Relaxed point defects in HfSc3C3 (I4132)

Each is one defect in a periodic cell, named by the atoms that it adds and removes. Nearby atoms may have rearranged, and its site needn't be the most stable one. Unless it was free, the lattice is the bulk crystal's, which may come from another functional.

O in place of one C atom (C23Hf8OSc24, net moment 7.1 μB), relaxed in r2SCAN+rVV10:
56
Lattice="0 0 -9.3769 0 9.3769 0 9.3769 0 0" pbc="T T T"
Sc 8.207 5.972 -8.315
Sc 1.174 8.097 -8.312
Sc 8.095 1.06 -8.19
C 5.865 1.182 -8.21
C 3.475 3.496 -8.243
Sc 1.276 3.638 -8.172
C 1.164 5.841 -8.219
C 5.867 5.844 -8.209
Hf 3.517 5.863 -8.205
C 3.51 8.207 -8.207
Hf 5.869 8.203 -8.202
C 8.221 8.205 -8.195
Sc 3.635 1.162 -8.089
Sc 5.743 3.512 -8.098
Sc 5.749 5.862 -5.975
Sc 3.639 8.205 -5.971
C 3.509 1.167 -5.856
Hf 5.861 1.173 -5.855
C 8.219 1.179 -5.858
C 1.163 3.523 -5.859
Hf 3.529 3.517 -5.862
C 5.859 3.525 -5.852
Sc 1.292 5.763 -5.865
C 3.515 5.864 -5.857
Sc 8.092 8.319 -5.857
C 5.865 8.197 -5.849
Sc 1.178 1.284 -5.749
Sc 8.194 3.403 -5.75
Sc 3.523 1.286 -3.624
Sc 5.863 3.404 -3.613
Hf 1.175 3.525 -3.598
C 1.189 1.191 -3.493
C 5.863 1.18 -3.496
Hf 8.213 1.176 -3.515
C 3.497 3.518 -3.484
C 8.226 3.528 -3.49
Sc 3.406 5.753 -3.52
C 1.176 5.858 -3.508
C 8.215 8.206 -3.516
Sc 5.982 8.323 -3.513
Sc 8.324 5.869 -3.405
Sc 1.061 8.214 -3.414
Sc 1.077 1.143 -1.289
Sc 8.363 3.526 -1.3
Sc 5.987 1.07 -1.163
O 1.177 3.503 -1.156
Sc 3.368 3.648 -1.178
C 3.503 5.838 -1.179
C 8.233 5.833 -1.169
Hf 1.177 5.946 -1.178
C 1.19 8.208 -1.174
C 5.871 8.2 -1.176
Hf 8.201 8.211 -1.169
C 8.255 1.214 -1.147
Sc 5.867 5.961 -1.056
Sc 3.535 8.098 -1.055
